Relaxed point defects in Ca9As2S6 (P-31m)

Each is one defect in a periodic cell, named by the atoms that it adds and removes. Nearby atoms may have rearranged, and its site needn't be the most stable one. Unless it was free, the lattice is the bulk crystal's, which may come from another functional.

One S vacancy (As8Ca36S23), relaxed in r2SCAN:
67
Lattice="0 0 10.1748 14.1358 0 0 -7.0679 12.2419 0" pbc="T T T"
As 3.525 2.041 0.019
As 10.61 2.052 0.002
As 0.002 4.068 0.003
As 7.07 8.174 0.003
As -3.543 10.201 0.019
As 3.542 10.19 0.002
Ca 5.88 2.217 1.686
Ca -1.188 10.025 1.686
Ca 2.548 0 1.81
Ca 9.523 0 1.76
Ca 12.838 2.21 1.824
Ca 2.258 3.897 1.829
Ca 9.327 3.906 1.826
Ca -0.966 6.112 1.823
Ca 6.102 6.13 1.823
Ca -4.81 8.345 1.829
Ca 2.259 8.336 1.826
Ca 5.77 10.032 1.824
S 11.814 0 3.438
S 4.69 4.09 3.439
S -2.378 8.152 3.439
S 1.172 1.972 3.463
S 8.19 1.993 3.465
S -2.386 4.135 3.454
S 1.241 6.115 3.457
S 8.308 6.127 3.457
S 4.681 8.106 3.454
S 1.123 10.249 3.465
S -5.896 10.27 3.463
Ca 7.132 0 5.124
Ca 14.13 0 5.091
Ca 10.597 2.037 5.086
Ca -0.015 4.084 5.088
Ca 7.066 4.075 5.083
Ca 3.533 6.13 5.084
Ca 10.601 6.112 5.084
Ca -0.002 8.167 5.083
Ca 7.053 8.158 5.088
Ca 3.529 10.205 5.086
Ca 3.484 2.124 5.15
Ca -3.584 10.117 5.15
S 2.339 0 6.715
S 9.375 0 6.715
S -1.14 1.986 6.719
S 5.893 1.979 6.679
S 2.381 4.143 6.733
S 9.442 4.117 6.727
S -1.246 6.121 6.716
S 5.821 6.12 6.716
S 2.375 8.125 6.727
S 9.449 8.099 6.733
S -1.175 10.262 6.679
S 5.928 10.256 6.719
Ca 0.971 6.112 8.338
Ca 8.039 6.13 8.338
Ca 4.593 0 8.418
Ca 11.574 0 8.361
Ca 1.28 2.212 8.363
Ca 8.32 2.164 8.404
Ca 4.824 3.907 8.352
Ca 11.875 3.894 8.35
Ca -2.244 8.335 8.352
Ca 4.808 8.347 8.35
Ca -5.788 10.03 8.363
Ca 1.252 10.077 8.404
As 7.085 4.135 10.153
As 0.017 8.107 10.153
